Relaxed structures from a DFT study of the D513 Ni2Al3(11-20) / 7.4 Cl atoms per nm² / D513 Ni2Al3(11-20) junction

They can include metastable forms and reference structures, such as a clean host or a free molecule. Learned potentials proposed many of the starting structures, and made any amorphous part.

The stack (Al63Cl5Ni42), relaxed in r2SCAN under constraints:
110
Lattice="8.4749 0 0 2.8852 7.9687 0 0 0 37" pbc="T T F"
Al 6.545 0.737 6.5
Ni 0.538 1.246 6.5
Al 2.84 1.992 6.5
Ni 5.142 2.738 6.5
Al 7.61 3.247 6.5
Al 3.751 4.721 6.5
Ni 6.218 5.231 6.5
Al 8.52 5.977 6.5
Ni 10.822 6.722 6.5
Al 4.815 7.232 6.5
Al 0 0 8.503
Ni 2.302 0.746 8.503
Al 4.77 1.255 8.503
Al 9.385 2.729 8.503
Ni 3.378 3.239 8.503
Al 5.68 3.984 8.503
Ni 7.982 4.73 8.503
Al 1.975 5.239 8.503
Al 6.591 6.714 8.503
Ni 9.058 7.223 8.503
Al 3.752 4.687 10.41
Al 4.837 7.276 10.441
Al 6.557 0.736 10.508
Ni 0.521 1.259 10.482
Al 2.84 1.991 10.509
Ni 5.152 2.731 10.516
Al 7.616 3.252 10.519
Al 8.509 5.994 10.5
Ni 10.843 6.723 10.513
Ni 6.188 5.223 10.555
Al 1.937 5.234 12.393
Ni 4.294 5.939 12.43
Al 8.432 0.019 12.529
Ni 2.287 0.679 12.484
Al 4.794 1.274 12.457
Al 9.395 2.699 12.497
Ni 3.407 3.316 12.504
Al 6.675 6.695 12.459
Al 5.764 3.911 12.576
Ni 8.047 4.725 12.586
Ni 9.025 7.215 12.606
Al 6.634 0.764 14.449
Al 3.011 1.903 14.36
Al 4.986 7.21 14.38
Ni 0.509 1.323 14.465
Al 7.551 3.225 14.468
Al 3.839 4.664 14.454
Al 8.594 5.93 14.614
Ni 5.184 2.701 14.757
Ni 6.286 5.231 14.81
Ni 7.303 7.91 14.832
Cl 1.875 5.144 15.821
Cl 3.509 7.54 15.93
Cl 1.835 2.246 16.163
Al 4.318 1.464 16.827
Al 5.416 4.065 16.817
Al 6.515 6.712 16.831
Cl 7.519 0.129 18.15
Cl 8.691 3.206 18.196
Ni 5.521 5.58 18.743
Ni 4.583 2.872 18.847
Ni 3.514 0.272 18.914
Al 4.092 7.504 19.236
Al 2.203 2.304 19.271
Al 3.29 4.863 19.337
Al 5.828 0.91 19.368
Al 6.809 3.64 19.361
Al 7.708 6.275 19.428
Ni 1.664 0.915 21.198
Al 3.996 1.606 21.218
Al 9.696 5.583 21.19
Ni 6.336 2.282 21.283
Ni 7.383 4.884 21.344
Ni 3.515 6.292 21.291
Al 5.902 6.859 21.317
Al 7.774 0.338 21.421
Al 8.718 2.861 21.427
Ni 2.596 3.589 21.355
Al 4.995 4.326 21.354
Ni 8.294 7.593 21.392
Ni 3.495 0.35 23.259
Ni 4.513 2.853 23.261
Al 6.833 3.603 23.335
Ni 9.189 4.335 23.303
Ni 10.19 6.835 23.3
Al 4.068 7.565 23.314
Al 5.935 0.902 23.401
Al 2.081 2.3 23.384
Al 3.152 4.89 23.371
Al 7.738 6.281 23.381
Al 7.711 0.347 25.32
Ni 1.704 0.856 25.32
Al 4.006 1.602 25.32
Ni 6.308 2.348 25.32
Al 8.775 2.857 25.32
Al 4.916 4.331 25.32
Ni 7.384 4.841 25.32
Al 9.686 5.586 25.32
Ni 3.513 6.332 25.32
Al 5.981 6.841 25.32
Ni 3.468 0.356 27.323
Al 5.935 0.865 27.323
Al 2.076 2.339 27.323
Ni 4.544 2.848 27.323
Al 6.846 3.594 27.323
Ni 9.148 4.34 27.323
Al 3.141 4.849 27.323
Al 7.756 6.323 27.323
Ni 10.224 6.833 27.323
Al 4.051 7.578 27.323

The stack (Al63Cl5Ni42), relaxed in r2SCAN under constraints:
110
Lattice="8.4749 0 0 2.8852 7.9687 0 0 0 37" pbc="T T F"
Al 6.545 0.737 6.5
Ni 0.538 1.246 6.5
Al 2.84 1.992 6.5
Ni 5.142 2.738 6.5
Al 7.61 3.247 6.5
Al 3.751 4.721 6.5
Ni 6.218 5.231 6.5
Al 8.52 5.977 6.5
Ni 10.822 6.722 6.5
Al 4.815 7.232 6.5
Al 0 0 8.503
Ni 2.302 0.746 8.503
Al 4.77 1.255 8.503
Al 9.385 2.729 8.503
Ni 3.378 3.239 8.503
Al 5.68 3.984 8.503
Ni 7.982 4.73 8.503
Al 1.975 5.239 8.503
Al 6.591 6.714 8.503
Ni 9.058 7.223 8.503
Al 6.542 0.735 10.51
Ni 0.548 1.252 10.486
Al 2.85 1.987 10.511
Ni 5.151 2.74 10.516
Al 7.609 3.242 10.512
Al 3.768 4.722 10.483
Ni 6.208 5.227 10.52
Al 8.501 5.989 10.49
Ni 10.812 6.72 10.48
Al 4.825 7.237 10.501
Al 1.97 5.232 12.393
Al 2.898 7.96 12.445
Al 4.783 1.286 12.482
Al 9.384 2.714 12.506
Ni 3.378 3.258 12.536
Al 5.687 3.969 12.549
Ni 7.972 4.715 12.521
Al 6.592 6.685 12.472
Ni 9.013 7.209 12.541
Ni 2.359 0.725 12.551
Ni 10.881 6.668 14.316
Al 6.612 0.733 14.449
Ni 0.463 1.254 14.354
Al 7.521 3.208 14.414
Al 3.817 4.722 14.413
Al 4.771 7.193 14.436
Al 2.847 1.976 14.507
Al 8.51 5.915 14.503
Ni 7.231 7.924 14.622
Ni 5.077 2.708 14.741
Ni 6.229 5.264 14.797
Cl 10.142 5.019 15.824
Cl 1.627 0.891 16.276
Al 4.802 1.355 16.798
Al 5.647 4.038 16.839
Al 6.804 6.618 16.83
Cl 7.214 0.766 17.123
Cl 3.1 6.379 17.957
Cl 9.41 3.119 18.078
Ni 4.116 0.159 18.844
Ni 5.049 2.784 18.906
Ni 6.261 5.359 18.906
Al 6.429 0.805 19.243
Al 2.757 2.111 19.183
Al 7.476 3.404 19.259
Al 3.91 4.771 19.288
Al 8.405 6.164 19.251
Al 4.814 7.316 19.27
Ni 2.264 0.81 21.145
Ni 3.312 3.404 21.146
Al 8.45 0.106 21.173
Al 4.659 1.377 21.205
Ni 7.063 2.087 21.227
Al 5.661 4.101 21.169
Ni 7.975 4.781 21.189
Al 6.612 6.796 21.242
Ni 9.042 7.376 21.17
Al 10.365 5.358 21.303
Ni 4.242 6.08 21.349
Al 9.41 2.833 21.37
Ni 8.949 1.356 23.233
Al 2.834 2.062 23.222
Ni 5.144 2.82 23.165
Ni 6.154 5.348 23.193
Al 8.484 6.087 23.228
Ni 10.828 6.813 23.229
Al 6.493 0.792 23.269
Al 7.568 3.381 23.302
Al 3.71 4.771 23.311
Al 4.806 7.385 23.297
Al 8.444 0.1 25.234
Ni 2.271 0.845 25.234
Al 4.739 1.355 25.234
Al 9.354 2.829 25.234
Ni 3.347 3.338 25.234
Al 5.649 4.084 25.234
Ni 7.951 4.83 25.234
Al 1.944 5.339 25.234
Al 6.56 6.813 25.234
Ni 9.027 7.323 25.234
Al 6.514 0.837 27.237
Ni 0.507 1.346 27.237
Al 2.809 2.092 27.237
Ni 5.111 2.838 27.237
Al 7.579 3.347 27.237
Al 3.72 4.821 27.237
Ni 6.187 5.33 27.237
Al 8.489 6.076 27.237
Ni 10.791 6.822 27.237
Al 4.784 7.331 27.237

The stack (Al57Cl5Ni38), relaxed in r2SCAN under constraints:
100
Lattice="8.4749 0 0 2.8852 7.9687 0 0 0 37" pbc="T T F"
Al 6.545 0.737 6.5
Ni 0.538 1.246 6.5
Al 2.84 1.992 6.5
Ni 5.142 2.738 6.5
Al 7.61 3.247 6.5
Al 3.751 4.721 6.5
Ni 6.218 5.231 6.5
Al 8.52 5.977 6.5
Ni 10.822 6.722 6.5
Al 4.815 7.232 6.5
Al 0 0 8.503
Ni 2.302 0.746 8.503
Al 4.77 1.255 8.503
Al 9.385 2.729 8.503
Ni 3.378 3.239 8.503
Al 5.68 3.984 8.503
Ni 7.982 4.73 8.503
Al 1.975 5.239 8.503
Al 6.591 6.714 8.503
Ni 9.058 7.223 8.503
Al 6.551 0.695 10.431
Al 7.643 3.283 10.426
Al 3.711 4.679 10.433
Al 4.804 7.269 10.425
Al 2.809 2.016 10.507
Ni 5.187 2.757 10.541
Ni 6.171 5.21 10.533
Al 8.556 5.945 10.501
Ni 0.507 1.242 10.584
Ni 10.851 6.724 10.586
Al 4.723 1.325 12.342
Al 6.64 6.658 12.318
Ni 7.097 2.005 12.402
Ni 4.261 5.963 12.399
Ni 3.352 3.336 12.489
Ni 8.002 4.627 12.467
Ni 2.328 0.686 12.608
Al 9.439 2.715 12.557
Al 1.919 5.25 12.568
Ni 9.033 7.273 12.608
Al 2.888 7.967 12.681
Al 5.68 3.99 12.751
Ni 4.242 0.004 14.28
Al 6.4 0.944 14.409
Al 3.183 2.076 14.446
Al 8.126 5.88 14.417
Al 4.99 6.993 14.408
Cl 7.55 1.172 16.401
Cl 3.98 6.514 16.436
Al 7.156 7.954 16.448
Cl 2.161 2.618 16.452
Cl 8.719 5.031 16.458
Cl 5.287 3.442 17.193
Al 6.197 1.496 18.274
Al 3.388 2.311 18.389
Al 8.176 5.99 18.5
Al 5.019 7.086 18.469
Ni 4.278 0.093 18.61
Al 10.403 5.388 20.2
Al 8.474 0.178 20.305
Ni 2.417 0.778 20.267
Al 9.413 2.722 20.343
Al 5.662 4.136 20.292
Ni 7.052 2.129 20.388
Ni 8.085 4.724 20.437
Ni 4.2 6.112 20.425
Ni 8.982 7.41 20.394
Al 4.74 1.468 20.501
Ni 3.283 3.425 20.494
Al 6.59 6.628 20.592
Ni 10.862 6.69 22.303
Ni 4.185 0.186 22.417
Al 6.673 0.758 22.436
Ni 5.217 2.724 22.404
Al 7.555 3.438 22.399
Ni 9.893 4.18 22.35
Al 4.7 7.468 22.386
Al 2.75 2.15 22.464
Al 3.855 4.748 22.461
Al 8.47 6.135 22.474
Al 8.402 0.197 24.402
Ni 2.395 0.707 24.402
Al 4.697 1.453 24.402
Ni 6.998 2.198 24.402
Al 0.991 2.708 24.402
Al 5.607 4.182 24.402
Ni 8.075 4.691 24.402
Al 10.377 5.437 24.402
Ni 4.204 6.183 24.402
Al 6.671 6.692 24.402
Ni 4.158 0.206 26.405
Al 6.626 0.715 26.405
Al 2.767 2.19 26.405
Ni 5.235 2.699 26.405
Al 7.537 3.445 26.405
Ni 9.838 4.19 26.405
Al 3.831 4.7 26.405
Al 8.447 6.174 26.405
Ni 2.44 6.683 26.405
Al 4.742 7.429 26.405

The stack (Al63Cl5Ni42), relaxed in r2SCAN under constraints:
110
Lattice="8.4749 0 0 2.8852 7.9687 0 0 0 37" pbc="T T F"
Al 6.545 0.737 6.5
Ni 0.538 1.246 6.5
Al 2.84 1.992 6.5
Ni 5.142 2.738 6.5
Al 7.61 3.247 6.5
Al 3.751 4.721 6.5
Ni 6.218 5.231 6.5
Al 8.52 5.977 6.5
Ni 10.822 6.722 6.5
Al 4.815 7.232 6.5
Al 0 0 8.503
Ni 2.302 0.746 8.503
Al 4.77 1.255 8.503
Al 9.385 2.729 8.503
Ni 3.378 3.239 8.503
Al 5.68 3.984 8.503
Ni 7.982 4.73 8.503
Al 1.975 5.239 8.503
Al 6.591 6.714 8.503
Ni 9.058 7.223 8.503
Al 6.531 0.743 10.504
Ni 0.544 1.249 10.478
Al 2.865 1.966 10.489
Ni 5.145 2.744 10.536
Al 7.585 3.246 10.497
Al 3.787 4.729 10.48
Ni 6.216 5.225 10.531
Al 8.501 5.987 10.492
Ni 10.818 6.726 10.49
Al 4.823 7.231 10.51
Al 9.354 2.666 12.407
Al 1.997 5.287 12.374
Al 8.45 0.041 12.471
Ni 2.342 0.727 12.506
Ni 3.385 3.249 12.478
Ni 7.98 4.731 12.524
Al 6.616 6.71 12.506
Ni 9.02 7.247 12.499
Al 4.789 1.281 12.558
Al 5.695 3.977 12.616
Ni 9.914 4.004 14.228
Al 4.725 7.105 14.303
Ni 0.531 1.292 14.409
Ni 10.786 6.65 14.353
Al 6.587 0.724 14.51
Al 2.909 2.072 14.493
Al 7.616 3.253 14.542
Al 3.754 4.673 14.527
Al 8.463 5.998 14.537
Ni 5.215 2.696 14.809
Ni 6.191 5.232 14.779
Cl 1.982 0.664 16.116
Al 4.907 1.364 16.887
Al 5.572 4.039 16.901
Al 6.873 6.461 16.905
Cl 3.331 4.915 17.158
Cl 9.111 5.68 17.174
Cl 9.451 2.798 18.054
Cl 11.258 7.841 18.065
Ni 4.217 0.049 18.83
Ni 5.276 2.623 19.008
Ni 6.213 5.325 19.142
Al 2.875 1.991 19.23
Al 6.593 0.646 19.281
Al 7.566 3.302 19.277
Al 3.935 4.615 19.301
Al 8.482 6.055 19.306
Al 4.822 7.329 19.259
Ni 2.354 0.706 21.209
Ni 3.383 3.269 21.188
Al 5.731 3.963 21.214
Ni 8.045 4.667 21.191
Ni 4.351 5.989 21.233
Ni 9.121 7.269 21.246
Al 0.055 0.005 21.271
Al 4.752 1.252 21.255
Ni 7.119 1.963 21.274
Al 1.973 5.255 21.27
Al 6.7 6.713 21.29
Al 1.009 2.716 21.387
Ni 5.222 2.709 23.207
Ni 6.234 5.231 23.214
Al 6.574 0.672 23.317
Ni 0.553 1.253 23.283
Al 2.91 1.954 23.262
Al 7.649 3.27 23.331
Al 3.789 4.666 23.304
Al 8.574 5.958 23.253
Ni 2.443 6.682 23.259
Al 4.879 7.258 23.315
Ni 2.355 0.729 25.265
Al 4.823 1.239 25.265
Al 9.439 2.713 25.265
Ni 3.431 3.222 25.265
Al 5.733 3.968 25.265
Ni 8.035 4.714 25.265
Al 2.028 5.223 25.265
Al 6.644 6.697 25.265
Ni 9.111 7.206 25.265
Al 2.938 7.952 25.265
Al 6.599 0.721 27.268
Ni 0.591 1.23 27.268
Al 2.893 1.976 27.268
Ni 5.195 2.721 27.268
Al 7.663 3.231 27.268
Al 3.804 4.705 27.268
Ni 6.271 5.214 27.268
Al 8.573 5.96 27.268
Ni 10.875 6.706 27.268
Al 4.868 7.215 27.268

The stack (Al60Cl5Ni40), relaxed in r2SCAN under constraints:
105
Lattice="8.4749 0 0 2.8852 7.9687 0 0 0 37" pbc="T T F"
Al 6.545 0.737 6.5
Ni 0.538 1.246 6.5
Al 2.84 1.992 6.5
Ni 5.142 2.738 6.5
Al 7.61 3.247 6.5
Al 3.751 4.721 6.5
Ni 6.218 5.231 6.5
Al 8.52 5.977 6.5
Ni 10.822 6.722 6.5
Al 4.815 7.232 6.5
Al 0 0 8.503
Ni 2.302 0.746 8.503
Al 4.77 1.255 8.503
Al 9.385 2.729 8.503
Ni 3.378 3.239 8.503
Al 5.68 3.984 8.503
Ni 7.982 4.73 8.503
Al 1.975 5.239 8.503
Al 6.591 6.714 8.503
Ni 9.058 7.223 8.503
Al 6.532 0.686 10.447
Al 7.608 3.29 10.412
Ni 0.501 1.243 10.544
Al 2.855 1.969 10.482
Ni 5.173 2.742 10.531
Al 3.73 4.713 10.516
Ni 6.211 5.247 10.491
Al 8.535 5.962 10.514
Ni 10.831 6.714 10.528
Al 4.794 7.233 10.498
Al 4.729 1.246 12.418
Ni 7.06 2.057 12.424
Al 9.434 2.75 12.373
Al 6.568 6.685 12.43
Ni 2.336 0.745 12.531
Ni 3.341 3.232 12.541
Al 5.617 4.082 12.513
Ni 7.998 4.687 12.537
Ni 9.039 7.229 12.538
Al 0.032 0.008 12.592
Al 1.983 5.246 12.558
Al 6.606 0.694 14.427
Ni 5.176 2.588 14.45
Ni 4.123 0.015 14.539
Al 2.781 2.012 14.496
Al 7.476 3.338 14.471
Al 3.879 4.717 14.478
Ni 6.231 5.394 14.476
Ni 10.833 6.654 14.486
Al 4.671 7.236 14.467
Al 8.484 6.03 14.576
Cl 9.44 2.823 15.697
Al 4.833 1.336 16.481
Cl 9.726 5.974 16.583
Al 6.336 6.923 16.656
Cl 3.604 4.14 17.284
Cl 6.94 4.771 17.539
Cl 8.442 0.601 17.585
Ni 4.343 0.416 18.589
Al 8.388 6.247 18.663
Al 4.824 7.578 18.704
Al 6.605 1.241 18.76
Al 3.345 2.589 18.797
Al 2.09 5.687 20.531
Ni 2.556 1.082 20.569
Al 4.882 1.759 20.74
Al 9.544 3.031 20.684
Al 5.802 4.435 20.658
Ni 8.245 5.058 20.743
Ni 4.351 6.431 20.747
Al 6.72 6.963 20.749
Ni 9.087 7.68 20.667
Al 8.614 0.48 20.786
Ni 7.183 2.406 20.761
Ni 3.441 3.715 20.885
Ni 4.333 0.47 22.688
Ni 5.362 2.997 22.721
Al 7.699 3.734 22.718
Ni 10.043 4.472 22.686
Ni 2.541 6.97 22.671
Al 4.897 7.71 22.716
Al 6.779 1.025 22.779
Al 2.897 2.426 22.798
Al 4.011 5.039 22.795
Al 8.59 6.42 22.771
Al 8.549 0.482 24.724
Ni 2.541 0.991 24.724
Al 4.843 1.737 24.724
Ni 7.145 2.483 24.724
Al 1.138 2.992 24.724
Al 5.754 4.466 24.724
Ni 8.221 4.976 24.724
Al 10.523 5.722 24.724
Ni 4.35 6.467 24.724
Al 6.818 6.977 24.724
Ni 4.305 0.491 26.727
Al 6.773 1 26.727
Al 2.914 2.474 26.727
Ni 5.381 2.984 26.727
Al 7.683 3.729 26.727
Ni 9.985 4.475 26.727
Al 3.978 4.984 26.727
Al 8.594 6.459 26.727
Ni 2.587 6.968 26.727
Al 4.888 7.714 26.727

The stack (Al66Cl5Ni44), relaxed in r2SCAN under constraints:
115
Lattice="8.4749 0 0 2.8852 7.9687 0 0 0 37" pbc="T T F"
Al 6.545 0.737 6.5
Ni 0.538 1.246 6.5
Al 2.84 1.992 6.5
Ni 5.142 2.738 6.5
Al 7.61 3.247 6.5
Al 3.751 4.721 6.5
Ni 6.218 5.231 6.5
Al 8.52 5.977 6.5
Ni 10.822 6.722 6.5
Al 4.815 7.232 6.5
Al 0 0 8.503
Ni 2.302 0.746 8.503
Al 4.77 1.255 8.503
Al 9.385 2.729 8.503
Ni 3.378 3.239 8.503
Al 5.68 3.984 8.503
Ni 7.982 4.73 8.503
Al 1.975 5.239 8.503
Al 6.591 6.714 8.503
Ni 9.058 7.223 8.503
Al 7.602 3.279 10.416
Al 6.53 0.691 10.459
Ni 0.512 1.24 10.522
Al 2.869 1.962 10.479
Ni 5.177 2.735 10.546
Al 3.736 4.717 10.506
Ni 6.217 5.246 10.499
Al 8.528 5.979 10.519
Ni 10.83 6.721 10.509
Al 4.803 7.23 10.519
Al 9.442 2.745 12.361
Ni 2.348 0.752 12.52
Al 4.749 1.27 12.486
Ni 7.079 2.038 12.459
Ni 3.334 3.242 12.529
Al 5.617 4.078 12.505
Ni 7.976 4.67 12.55
Al 1.946 5.264 12.5
Al 6.605 6.677 12.458
Al 0.029 0.025 12.585
Ni 9.061 7.259 12.569
Al 3.754 4.773 14.37
Al 4.705 7.245 14.405
Al 2.798 1.99 14.504
Ni 5.124 2.774 14.545
Al 7.56 3.288 14.457
Ni 10.834 6.666 14.519
Al 6.596 0.681 14.552
Ni 6.207 5.281 14.609
Al 8.579 5.938 14.597
Ni 7.044 7.921 14.551
Cl 0.996 2.699 15.793
Al 4.75 1.364 16.415
Al 5.577 4.002 16.504
Al 6.657 6.597 16.551
Ni 8.95 7.356 16.655
Al 2.709 6.602 16.795
Cl 4.64 7.682 17.57
Cl 3.664 4.65 17.705
Cl 7.162 3.195 17.92
Al 6.119 1.058 18.643
Al 8.415 6.343 18.759
Cl 2.422 2.411 19.571
Ni 8.581 7.869 20.728
Al 8.173 0.432 20.815
Al 4.362 1.888 20.83
Ni 6.748 2.432 20.831
Al 5.437 4.53 20.837
Ni 7.846 5.212 20.823
Al 10.185 5.827 20.83
Al 6.284 7.14 20.77
Al 9.111 3.182 20.869
Ni 3.999 6.489 20.999
Ni 3.974 0.525 22.827
Al 6.317 1.123 22.811
Ni 8.602 1.888 22.831
Al 3.499 5.053 22.758
Ni 5.827 5.877 22.848
Al 4.477 7.915 22.824
Ni 4.901 3.095 22.901
Al 7.238 3.894 22.87
Ni 9.641 4.457 22.858
Al 8.227 6.461 22.871
Ni 10.61 7.111 22.946
Al 2.506 2.434 22.997
Ni 6.786 2.43 24.817
Ni 2.988 3.904 24.848
Ni 4.003 6.41 24.812
Ni 8.671 7.884 24.836
Al 8.244 0.482 24.919
Al 9.093 3.2 24.876
Al 5.439 4.468 24.911
Al 10.024 5.853 24.93
Al 6.331 7.161 24.853
Al 4.362 1.874 24.95
Ni 3.985 0.429 26.866
Al 6.287 1.175 26.866
Ni 8.589 1.921 26.866
Al 2.582 2.43 26.866
Al 7.198 3.904 26.866
Ni 9.665 4.413 26.866
Al 3.492 5.159 26.866
Ni 5.794 5.905 26.866
Al 8.262 6.414 26.866
Al 4.403 7.888 26.866
Al 8.217 0.438 28.869
Al 4.358 1.912 28.869
Ni 6.825 2.421 28.869
Al 9.127 3.167 28.869
Ni 2.954 3.913 28.869
Al 5.422 4.422 28.869
Al 10.038 5.896 28.869
Ni 4.03 6.406 28.869
Al 6.332 7.151 28.869
Ni 8.634 7.897 28.869

One of the parted halves (Al33Cl4Ni21), relaxed in r2SCAN with the first 20 atoms held:
58
Lattice="8.4749 0 0 2.8852 7.9687 0 0 0 37" pbc="T T F"
Al 6.545 0.737 6.5
Ni 0.538 1.246 6.5
Al 2.84 1.992 6.5
Ni 5.142 2.738 6.5
Al 7.61 3.247 6.5
Al 3.751 4.721 6.5
Ni 6.218 5.231 6.5
Al 8.52 5.977 6.5
Ni 10.822 6.722 6.5
Al 4.815 7.232 6.5
Al 0 0 8.503
Ni 2.302 0.746 8.503
Al 4.77 1.255 8.503
Al 9.385 2.729 8.503
Ni 3.378 3.239 8.503
Al 5.68 3.984 8.503
Ni 7.982 4.73 8.503
Al 1.975 5.239 8.503
Al 6.591 6.714 8.503
Ni 9.058 7.223 8.503
Al 3.757 4.681 10.414
Al 4.832 7.27 10.438
Al 6.552 0.741 10.519
Ni 0.529 1.255 10.496
Al 2.846 2 10.514
Ni 5.164 2.725 10.519
Al 7.625 3.257 10.514
Al 8.487 5.999 10.489
Ni 10.83 6.73 10.52
Ni 6.182 5.227 10.552
Al 1.928 5.212 12.352
Ni 4.276 5.938 12.424
Ni 2.297 0.694 12.477
Al 4.747 1.275 12.484
Al 9.409 2.711 12.506
Ni 3.407 3.304 12.542
Al 6.618 6.683 12.513
Ni 9.016 7.205 12.539
Al 11.327 7.944 12.548
Al 5.764 3.904 12.565
Ni 8.04 4.728 12.563
Al 6.709 0.733 14.402
Ni 0.526 1.307 14.403
Al 2.78 1.95 14.531
Al 7.639 3.216 14.469
Al 3.824 4.72 14.463
Al 4.753 7.313 14.462
Ni 5.026 2.696 14.645
Al 8.678 5.919 14.575
Ni 7.365 7.878 14.627
Ni 6.359 5.249 14.689
Cl 2.017 5.276 15.918
Al 4.896 1.274 16.477
Al 5.821 3.884 16.505
Al 6.318 6.746 16.474
Cl 6.471 2.169 17.974
Cl 3.696 0.331 18.199
Cl 5.28 5.326 18.177

One of the parted halves (Al30ClNi21), relaxed in r2SCAN with the first 20 atoms held:
52
Lattice="8.4749 0 0 2.8852 7.9687 0 0 0 37" pbc="T T F"
Al 4.483 1.405 25.11
Ni 6.951 1.915 25.11
Al 9.252 2.66 25.11
Ni 3.079 3.406 25.11
Al 5.547 3.916 25.11
Al 10.163 5.39 25.11
Ni 4.156 5.899 25.11
Al 6.458 6.645 25.11
Ni 8.759 7.39 25.11
Al 11.227 7.9 25.11
Al 6.412 0.668 27.113
Ni 8.714 1.414 27.113
Al 2.707 1.923 27.113
Al 7.323 3.398 27.113
Ni 9.791 3.907 27.113
Al 3.618 4.653 27.113
Ni 5.919 5.398 27.113
Al 8.387 5.908 27.113
Al 4.528 7.382 27.113
Ni 6.996 7.891 27.113
Cl 10.209 5.333 17.697
Al 3.607 4.677 19.029
Al 8.299 5.958 19.037
Al 6.336 0.759 19.092
Al 2.721 1.925 19.109
Al 7.258 3.342 19.097
Al 4.69 7.354 19.081
Ni 4.963 2.713 19.205
Ni 5.952 5.314 19.158
Ni 6.995 7.962 19.162
Al 9.256 2.67 20.928
Ni 3.078 3.385 21.049
Ni 4.103 5.968 21.033
Ni 8.807 7.306 21.047
Al 11.175 7.938 21.044
Ni 6.933 1.986 21.109
Ni 7.886 4.661 21.142
Al 6.457 6.655 21.1
Ni 2.16 0.678 21.215
Al 4.531 1.38 21.18
Al 5.486 3.958 21.179
Al 10.228 5.399 21.207
Ni 8.75 1.412 23.034
Al 6.428 0.652 23.1
Ni 9.749 3.911 23.06
Al 3.621 4.642 23.108
Ni 5.949 5.387 23.087
Ni 6.972 7.905 23.101
Al 2.719 1.975 23.176
Al 7.314 3.357 23.176
Al 8.39 5.949 23.177
Al 4.497 7.333 23.166

One of the parted halves (Al33Cl3Ni21), relaxed in r2SCAN with the first 20 atoms held:
57
Lattice="8.4749 0 0 2.8852 7.9687 0 0 0 37" pbc="T T F"
Al 6.545 0.737 6.5
Ni 0.538 1.246 6.5
Al 2.84 1.992 6.5
Ni 5.142 2.738 6.5
Al 7.61 3.247 6.5
Al 3.751 4.721 6.5
Ni 6.218 5.231 6.5
Al 8.52 5.977 6.5
Ni 10.822 6.722 6.5
Al 4.815 7.232 6.5
Al 0 0 8.503
Ni 2.302 0.746 8.503
Al 4.77 1.255 8.503
Al 9.385 2.729 8.503
Ni 3.378 3.239 8.503
Al 5.68 3.984 8.503
Ni 7.982 4.73 8.503
Al 1.975 5.239 8.503
Al 6.591 6.714 8.503
Ni 9.058 7.223 8.503
Al 3.761 4.685 10.415
Al 4.825 7.273 10.439
Al 6.547 0.736 10.528
Ni 0.522 1.255 10.497
Al 2.844 1.996 10.511
Ni 5.155 2.718 10.51
Al 7.619 3.251 10.501
Al 8.497 6 10.485
Ni 10.838 6.729 10.529
Ni 6.19 5.232 10.552
Al 1.933 5.212 12.35
Ni 4.303 5.937 12.443
Ni 2.288 0.705 12.466
Al 4.761 1.279 12.521
Al 9.403 2.712 12.503
Ni 3.399 3.301 12.533
Al 5.751 3.881 12.53
Ni 8.031 4.724 12.547
Al 6.635 6.724 12.478
Ni 9.022 7.203 12.546
Al 11.327 7.944 12.571
Ni 0.536 1.306 14.415
Al 7.604 3.186 14.431
Al 6.722 0.702 14.48
Al 2.794 1.968 14.519
Al 3.791 4.695 14.462
Ni 6.23 5.281 14.522
Al 8.684 5.894 14.541
Al 4.812 7.345 14.486
Ni 5.077 2.716 14.668
Ni 7.393 7.837 14.69
Cl 2.021 5.265 15.921
Al 4.712 1.319 16.505
Al 5.895 4.007 16.497
Al 6.585 6.547 16.507
Cl 3.532 0.156 18.195
Cl 5.913 2.461 18.212

One of the parted halves (Al30Cl2Ni21), relaxed in r2SCAN with the first 20 atoms held:
53
Lattice="8.4749 0 0 2.8852 7.9687 0 0 0 37" pbc="T T F"
Al 4.483 1.405 25.11
Ni 6.951 1.915 25.11
Al 9.252 2.66 25.11
Ni 3.079 3.406 25.11
Al 5.547 3.916 25.11
Al 10.163 5.39 25.11
Ni 4.156 5.899 25.11
Al 6.458 6.645 25.11
Ni 8.759 7.39 25.11
Al 11.227 7.9 25.11
Al 6.412 0.668 27.113
Ni 8.714 1.414 27.113
Al 2.707 1.923 27.113
Al 7.323 3.398 27.113
Ni 9.791 3.907 27.113
Al 3.618 4.653 27.113
Ni 5.919 5.398 27.113
Al 8.387 5.908 27.113
Al 4.528 7.382 27.113
Ni 6.996 7.891 27.113
Cl 8.382 0.224 17.722
Cl 10.123 5.097 17.722
Al 6.41 0.705 19.033
Al 3.62 4.616 19.034
Al 8.277 5.934 19.029
Al 4.638 7.356 19.029
Al 2.788 1.936 19.147
Al 7.241 3.386 19.147
Ni 5.015 2.661 19.213
Ni 5.923 5.34 19.152
Ni 6.992 7.95 19.152
Al 9.252 2.661 20.933
Ni 4.101 5.98 21.008
Ni 8.814 7.31 21.008
Ni 6.938 1.949 21.069
Ni 3.092 3.372 21.069
Al 6.458 6.645 21.096
Ni 2.148 0.647 21.154
Al 4.546 1.37 21.188
Al 5.484 3.951 21.188
Ni 7.881 4.674 21.154
Al 10.226 5.379 21.177
Al 11.164 7.91 21.177
Al 6.413 0.671 23.107
Ni 8.755 1.414 23.058
Ni 9.75 3.907 23.058
Al 3.617 4.65 23.107
Ni 5.944 5.39 23.084
Ni 6.971 7.9 23.085
Al 2.718 1.969 23.162
Al 7.312 3.352 23.162
Al 8.401 5.951 23.174
Al 4.514 7.339 23.174
